Relaxed crystal structures

TaMoSe2S2 (P-6m2), relaxed in rev-vdW-DF2:
{"group": "P-6m2", "cell": {"a": 3.311, "c": 12.571}, "sites": [["Ta", "1a", 0, 0, 0], ["Mo", "1d", "1/3", "2/3", 0.5], ["Se", "2g", 0, 0, 0.3671], ["S", "2h", "1/3", "2/3", 0.125]]}

TaMoS4 (Pmma), relaxed in rev-vdW-DF2:
{"group": "Pmma", "cell": {"a": 12.19, "b": 3.253, "c": 5.643}, "sites": [["Ta", "2e", 0.25, 0, 0.3325], ["Mo", "2f", 0.25, 0.5, 0.8351], ["S", "4i", 0.123, 0, 0.6716], ["S", "4j", 0.1214, 0.5, 0.164]]}

Sn2TaMoS4 (P-6m2), relaxed in rev-vdW-DF2:
{"group": "P-6m2", "cell": {"a": 3.275, "c": 17.94}, "sites": [["Ta", "1c", "1/3", "2/3", 0], ["Mo", "1f", "2/3", "1/3", 0.5], ["S", "2g", 0, 0, 0.088], ["Sn", "2g", 0, 0, 0.2396], ["S", "2g", 0, 0, 0.4146]]}

In4TaMoS4 (P-6m2), relaxed in rev-vdW-DF2:
{"group": "P-6m2", "cell": {"a": 3.259, "c": 23.783}, "sites": [["Ta", "1c", "1/3", "2/3", 0], ["S", "2g", 0, 0, 0.0665], ["In", "2g", 0, 0, 0.183], ["In", "2i", "2/3", "1/3", 0.3081], ["S", "2i", "2/3", "1/3", 0.4348], ["Mo", "1b", 0, 0, 0.5]]}

In2TaMoS4 (P-6m2), relaxed in rev-vdW-DF2:
{"group": "P-6m2", "cell": {"a": 3.255, "c": 18.318}, "sites": [["Ta", "1c", "1/3", "2/3", 0], ["Mo", "1f", "2/3", "1/3", 0.5], ["S", "2g", 0, 0, 0.0868], ["In", "2g", 0, 0, 0.2377], ["S", "2g", 0, 0, 0.4162]]}

Tl2TaMoS4 (P-6m2), relaxed in rev-vdW-DF2:
{"group": "P-6m2", "cell": {"a": 3.278, "c": 18.764}, "sites": [["Ta", "1c", "1/3", "2/3", 0], ["Mo", "1f", "2/3", "1/3", 0.5], ["S", "2g", 0, 0, 0.0844], ["Tl", "2g", 0, 0, 0.2384], ["S", "2g", 0, 0, 0.4187]]}

Ta2MoS6 (P3m1), relaxed in rev-vdW-DF2:
{"group": "P3m1", "cell": {"a": 3.284, "c": 18.101}, "sites": [["Mo", "1b", "1/3", "2/3", 0], ["S", "1a", 0, 0, 0.0847], ["S", "1b", "1/3", "2/3", 0.2502], ["Ta", "1a", 0, 0, 0.3371], ["S", "1c", "2/3", "1/3", 0.4238], ["S", "1b", "1/3", "2/3", 0.5796], ["Ta", "1a", 0, 0, 0.6663], ["S", "1c", "2/3", "1/3", 0.7532], ["S", "1a", 0, 0, 0.9154]]}

TaMoPt4 (Pmmm), relaxed in rev-vdW-DF2:
{"group": "Pmmm", "cell": {"a": 2.8, "b": 8.423, "c": 3.949}, "sites": [["Ta", "1a", 0, 0, 0], ["Mo", "1h", 0.5, 0.5, 0.5], ["Pt", "2m", 0, 0.3386, 0], ["Pt", "2p", 0.5, 0.8345, 0.5]]}

In2TaMoS4 (P-6m2), relaxed in rev-vdW-DF2:
{"group": "P-6m2", "cell": {"a": 3.251, "c": 17.937}, "sites": [["Ta", "1e", "2/3", "1/3", 0], ["Mo", "1f", "2/3", "1/3", 0.5], ["S", "2h", "1/3", "2/3", 0.0897], ["In", "2g", 0, 0, 0.2359], ["S", "2g", 0, 0, 0.4145]]}

TaMoS4 (P3m1), relaxed in rev-vdW-DF2:
{"group": "P3m1", "cell": {"a": 3.255, "c": 12.204}, "sites": [["Mo", "1b", "1/3", "2/3", 0], ["S", "1a", 0, 0, 0.1263], ["S", "1b", "1/3", "2/3", 0.3726], ["Ta", "1a", 0, 0, 0.5023], ["S", "1c", "2/3", "1/3", 0.632], ["S", "1a", 0, 0, 0.8738]]}

TaMoS4 (P3m1), relaxed in r2SCAN+rVV10:
{"group": "P3m1", "cell": {"a": 3.264, "c": 12.257}, "sites": [["Mo", "1b", "1/3", "2/3", 0], ["S", "1a", 0, 0, 0.1247], ["S", "1b", "1/3", "2/3", 0.3744], ["Ta", "1a", 0, 0, 0.5018], ["S", "1c", "2/3", "1/3", 0.6292], ["S", "1a", 0, 0, 0.8755]]}

SnTa2MoS6 (P-6m2), relaxed in LDA:
{"group": "P-6m2", "cell": {"a": 3.225, "c": 20.452}, "sites": [["Sn", "1a", 0, 0, 0], ["S", "2g", 0, 0, 0.134], ["Ta", "2h", "1/3", "2/3", 0.2106], ["S", "2g", 0, 0, 0.2868], ["S", "2h", "1/3", "2/3", 0.4258], ["Mo", "1b", 0, 0, 0.5]]}
